Relaxed structures from a DFT study of CH3CH(CH3)NCHCNC(CH2)CH3 adsorbed on Ni(111)

They can include metastable forms and reference structures, such as a clean host or a free molecule. Learned potentials proposed many of the starting structures, and made any amorphous part.

A slab (C8H13N2Ni100, net moment 62.1 μB), relaxed in rev-vdW-DF2 with the first 50 atoms held:
123
Lattice="12.3637 0 0 -6.1818 10.7072 0 0 0 22.5" pbc="T T F"
Ni 0 0 6
Ni 2.473 0 6
Ni 4.946 0 6
Ni 7.418 0 6
Ni 9.891 0 6
Ni -1.236 2.141 6
Ni 1.236 2.141 6
Ni 3.709 2.141 6
Ni 6.182 2.141 6
Ni 8.655 2.141 6
Ni -2.473 4.283 6
Ni 0 4.283 6
Ni 2.473 4.283 6
Ni 4.946 4.283 6
Ni 7.418 4.283 6
Ni -3.709 6.424 6
Ni -1.236 6.424 6
Ni 1.236 6.424 6
Ni 3.709 6.424 6
Ni 6.182 6.424 6
Ni -4.946 8.566 6
Ni -2.473 8.566 6
Ni 0 8.566 6
Ni 2.473 8.566 6
Ni 4.946 8.566 6
Ni 0 1.428 8.019
Ni 2.473 1.428 8.019
Ni 4.946 1.428 8.019
Ni 7.418 1.428 8.019
Ni 9.891 1.428 8.019
Ni -1.236 3.569 8.019
Ni 1.236 3.569 8.019
Ni 3.709 3.569 8.019
Ni 6.182 3.569 8.019
Ni 8.655 3.569 8.019
Ni -2.473 5.71 8.019
Ni 0 5.71 8.019
Ni 2.473 5.71 8.019
Ni 4.946 5.71 8.019
Ni 7.418 5.71 8.019
Ni -3.709 7.852 8.019
Ni -1.236 7.852 8.019
Ni 1.236 7.852 8.019
Ni 3.709 7.852 8.019
Ni 6.182 7.852 8.019
Ni -4.946 9.993 8.019
Ni -2.473 9.993 8.019
Ni 0 9.993 8.019
Ni 2.473 9.993 8.019
Ni 4.946 9.993 8.019
Ni 1.231 0.719 10.021
Ni 3.698 0.719 10.018
Ni 6.183 0.701 10.026
Ni 11.125 0.72 10.025
Ni -0.001 2.866 10.026
Ni 2.478 2.857 10.05
Ni 7.42 2.855 10.02
Ni 9.892 2.858 10.026
Ni -1.23 5.01 10.031
Ni 1.248 4.994 10.048
Ni 3.712 4.983 10.04
Ni 8.653 4.994 10.026
Ni -2.472 7.138 10.029
Ni 2.476 7.129 10.024
Ni 4.947 7.132 10.031
Ni 7.416 7.128 10.029
Ni -3.71 9.276 10.024
Ni -1.241 9.283 10.04
Ni 1.231 9.278 10.04
Ni 3.713 9.281 10.024
Ni 6.184 9.278 10.028
Ni 8.642 0.706 10.058
Ni 4.948 2.852 10.057
Ni 6.16 4.974 10.069
Ni 0 7.17 10.065
Ni 9.936 0 12.026
Ni -1.232 2.15 12.03
Ni 1.187 2.136 12.016
Ni 6.311 2.095 12.027
Ni 8.705 2.151 12.026
Ni -2.462 4.297 12.03
Ni -0.013 4.296 12.028
Ni 7.445 4.279 12.014
Ni -1.236 6.446 12.037
Ni 3.722 6.432 12.03
Ni 6.201 6.426 12.028
Ni 8.653 6.413 12.033
Ni 1.216 6.453 12.018
Ni -2.511 8.537 12.021
Ni 2.53 8.53 11.995
Ni 7.405 8.548 12.032
Ni 4.961 8.56 12.03
Ni -3.786 10.67 12.006
Ni -1.345 10.694 12.043
Ni 6.168 10.7 12.029
Ni 3.621 2.099 12.068
Ni 2.449 4.312 12.092
Ni 1.348 10.667 12.108
Ni 4.936 4.303 12.182
Ni -0.005 8.631 12.184
C 5.423 1.302 13.474
N 0.458 9.886 13.648
N 4.412 2.209 13.8
H 2.651 4.107 13.935
C 3.704 4.512 13.866
C -0.655 10.684 13.988
C 4.716 3.517 14.131
H 1.997 8.668 14.316
H 3.805 5.457 14.409
H 6.756 3.211 14.774
C 1.178 9.242 14.792
H -1.295 10.365 14.821
H -0.128 7.506 14.895
H 8.611 0.288 15.079
C 5.867 3.79 15.061
H 6.123 4.858 15.065
C 0.304 8.261 15.57
C 1.797 10.322 15.678
H 5.577 3.493 16.086
H -0.517 8.767 16.103
H 7.199 0.216 16.172
H 0.917 7.746 16.325
H 2.419 9.858 16.457

A slab (C8H13N2Ni100, net moment 62.2 μB), relaxed in rev-vdW-DF2 with the first 50 atoms held:
123
Lattice="12.3637 0 0 -6.1818 10.7072 0 0 0 22.5" pbc="T T F"
Ni 0 0 6
Ni 2.473 0 6
Ni 4.946 0 6
Ni 7.418 0 6
Ni 9.891 0 6
Ni -1.236 2.141 6
Ni 1.236 2.141 6
Ni 3.709 2.141 6
Ni 6.182 2.141 6
Ni 8.655 2.141 6
Ni -2.473 4.283 6
Ni 0 4.283 6
Ni 2.473 4.283 6
Ni 4.946 4.283 6
Ni 7.418 4.283 6
Ni -3.709 6.424 6
Ni -1.236 6.424 6
Ni 1.236 6.424 6
Ni 3.709 6.424 6
Ni 6.182 6.424 6
Ni -4.946 8.566 6
Ni -2.473 8.566 6
Ni 0 8.566 6
Ni 2.473 8.566 6
Ni 4.946 8.566 6
Ni 0 1.428 8.019
Ni 2.473 1.428 8.019
Ni 4.946 1.428 8.019
Ni 7.418 1.428 8.019
Ni 9.891 1.428 8.019
Ni -1.236 3.569 8.019
Ni 1.236 3.569 8.019
Ni 3.709 3.569 8.019
Ni 6.182 3.569 8.019
Ni 8.655 3.569 8.019
Ni -2.473 5.71 8.019
Ni 0 5.71 8.019
Ni 2.473 5.71 8.019
Ni 4.946 5.71 8.019
Ni 7.418 5.71 8.019
Ni -3.709 7.852 8.019
Ni -1.236 7.852 8.019
Ni 1.236 7.852 8.019
Ni 3.709 7.852 8.019
Ni 6.182 7.852 8.019
Ni -4.946 9.993 8.019
Ni -2.473 9.993 8.019
Ni 0 9.993 8.019
Ni 2.473 9.993 8.019
Ni 4.946 9.993 8.019
Ni 1.239 0.717 10.01
Ni 6.174 0.71 10.033
Ni 8.653 0.712 10.024
Ni 11.123 0.732 10.044
Ni 9.902 2.846 10.048
Ni -0.004 2.853 10.038
Ni 2.475 2.856 10.03
Ni 4.947 2.852 10.022
Ni 7.42 2.852 10.024
Ni -1.234 4.992 10.036
Ni 3.711 4.996 10.023
Ni 6.189 4.997 10.022
Ni 8.66 4.992 10.031
Ni -2.478 7.14 10.023
Ni 0.001 7.139 10.028
Ni 2.472 7.136 10.029
Ni 4.948 7.134 10.021
Ni -1.246 9.28 10.033
Ni 1.237 9.279 10.03
Ni 3.717 9.28 10.027
Ni 3.694 0.703 10.052
Ni 1.222 4.988 10.053
Ni 7.418 7.154 10.064
Ni -3.731 9.277 10.08
Ni 6.196 9.266 10.05
Ni 6.187 2.138 12.03
Ni 8.624 2.127 12.017
Ni 1.334 2.228 12.02
Ni 3.76 2.156 12.02
Ni 2.51 4.326 12.02
Ni 4.951 4.282 12.022
Ni 7.409 4.27 12.021
Ni 9.862 4.291 12.035
Ni 1.237 6.445 12.031
Ni 3.704 6.429 12.025
Ni 6.163 6.392 12.016
Ni 8.666 6.397 12.013
Ni -1.236 6.452 12.011
Ni 4.915 8.543 12.014
Ni -2.459 8.566 12.022
Ni 0 8.573 12.033
Ni 2.462 8.563 12.032
Ni 6.172 10.648 11.99
Ni -1.24 10.705 12.036
Ni 1.225 10.702 12.033
Ni 3.674 10.685 12.006
Ni 2.461 0.026 12.13
Ni -0.009 4.323 12.085
Ni 11.076 2.158 12.174
Ni 7.419 8.468 12.291
C 1.133 0.213 13.531
N 0.613 1.486 13.582
C -0.87 3.352 13.838
H 0.037 4.022 13.922
C -0.592 1.952 14.098
N -4.925 8.676 14.231
H -3.532 6.261 14.311
H -1.718 3.767 14.395
H 6.269 6.163 14.356
C -5.029 9.934 14.573
H 10.947 0.085 14.802
C 10.988 1.146 15.093
H 9.959 1.525 15.152
C -3.549 6.885 15.227
H -2.672 7.549 15.202
C 6.289 6.765 15.286
H 5.354 7.342 15.333
C 7.513 7.675 15.309
H -5.059 10.221 15.636
H 11.444 1.223 16.096
H 6.323 6.065 16.134
H -3.465 6.21 16.093
H 7.509 8.238 16.264

A slab (C8H13N2Ni100, net moment 62.1 μB), relaxed in rev-vdW-DF2 with the first 50 atoms held:
123
Lattice="12.3637 0 0 -6.1818 10.7072 0 0 0 22.5" pbc="T T F"
Ni 0 0 6
Ni 2.473 0 6
Ni 4.946 0 6
Ni 7.418 0 6
Ni 9.891 0 6
Ni -1.236 2.141 6
Ni 1.236 2.141 6
Ni 3.709 2.141 6
Ni 6.182 2.141 6
Ni 8.655 2.141 6
Ni -2.473 4.283 6
Ni 0 4.283 6
Ni 2.473 4.283 6
Ni 4.946 4.283 6
Ni 7.418 4.283 6
Ni -3.709 6.424 6
Ni -1.236 6.424 6
Ni 1.236 6.424 6
Ni 3.709 6.424 6
Ni 6.182 6.424 6
Ni -4.946 8.566 6
Ni -2.473 8.566 6
Ni 0 8.566 6
Ni 2.473 8.566 6
Ni 4.946 8.566 6
Ni 0 1.428 8.019
Ni 2.473 1.428 8.019
Ni 4.946 1.428 8.019
Ni 7.418 1.428 8.019
Ni 9.891 1.428 8.019
Ni -1.236 3.569 8.019
Ni 1.236 3.569 8.019
Ni 3.709 3.569 8.019
Ni 6.182 3.569 8.019
Ni 8.655 3.569 8.019
Ni -2.473 5.71 8.019
Ni 0 5.71 8.019
Ni 2.473 5.71 8.019
Ni 4.946 5.71 8.019
Ni 7.418 5.71 8.019
Ni -3.709 7.852 8.019
Ni -1.236 7.852 8.019
Ni 1.236 7.852 8.019
Ni 3.709 7.852 8.019
Ni 6.182 7.852 8.019
Ni -4.946 9.993 8.019
Ni -2.473 9.993 8.019
Ni 0 9.993 8.019
Ni 2.473 9.993 8.019
Ni 4.946 9.993 8.019
Ni 1.228 0.716 10.02
Ni 3.713 0.713 10.024
Ni 6.183 0.713 10.03
Ni 8.645 0.702 10.032
Ni 11.117 0.711 10.025
Ni -0.006 2.856 10.026
Ni 2.475 2.851 10.025
Ni 4.953 2.86 10.028
Ni 7.42 2.858 10.026
Ni 9.89 2.854 10.027
Ni 1.237 4.993 10.023
Ni 3.716 4.997 10.026
Ni 8.657 4.994 10.02
Ni -2.459 7.143 10.028
Ni 2.481 7.139 10.021
Ni 4.959 7.144 10.034
Ni -3.721 9.286 10.013
Ni -1.237 9.28 10.045
Ni 3.715 9.271 10.045
Ni 6.182 9.275 10.047
Ni -1.236 5.018 10.066
Ni 6.191 5.026 10.067
Ni -0.003 7.146 10.055
Ni 7.424 7.137 10.055
Ni 1.205 9.264 10.068
Ni -0.021 0.046 12.015
Ni 4.953 0.042 12.023
Ni 9.873 0.006 12.027
Ni 2.466 0.083 12.003
Ni 6.191 2.147 12.032
Ni 8.649 2.125 12.031
Ni 11.123 2.133 12.03
Ni 1.236 2.156 12.029
Ni 3.72 2.158 12.031
Ni 0.024 4.242 12.028
Ni 9.91 4.235 12.03
Ni 2.491 4.266 12.021
Ni 4.956 4.262 12.027
Ni 7.436 4.26 12.014
Ni -3.601 6.33 12.026
Ni 1.298 6.386 11.996
Ni 3.719 6.404 12.014
Ni 2.439 8.573 12.008
Ni -2.517 8.665 12.029
Ni 1.217 10.696 12.04
Ni 4.906 8.572 12.088
Ni -4.957 8.664 12.06
Ni -1.137 6.353 12.151
Ni 6.16 6.421 12.176
Ni -0.054 8.534 12.231
C -3.381 7.505 13.466
N -0.921 7.53 13.713
N 7.691 7.926 13.792
C 5.344 7.386 13.856
H 5.169 8.501 13.928
C -2.19 8.12 13.953
C 6.712 7.007 14.121
H 1.528 6.215 14.2
H 4.576 6.826 14.401
H 1.756 7.979 14.483
H 7.992 5.388 14.761
H -2.249 8.858 14.768
C 1.277 7.065 14.872
H -0.667 5.105 14.997
C -0.223 7.229 15.003
H 6.25 5.123 15.064
C 7.05 5.875 15.054
C -0.86 5.986 15.631
H -1.949 6.101 15.731
H -0.417 8.1 15.661
H 1.713 6.83 15.856
H 7.171 6.276 16.077
H -0.435 5.803 16.63
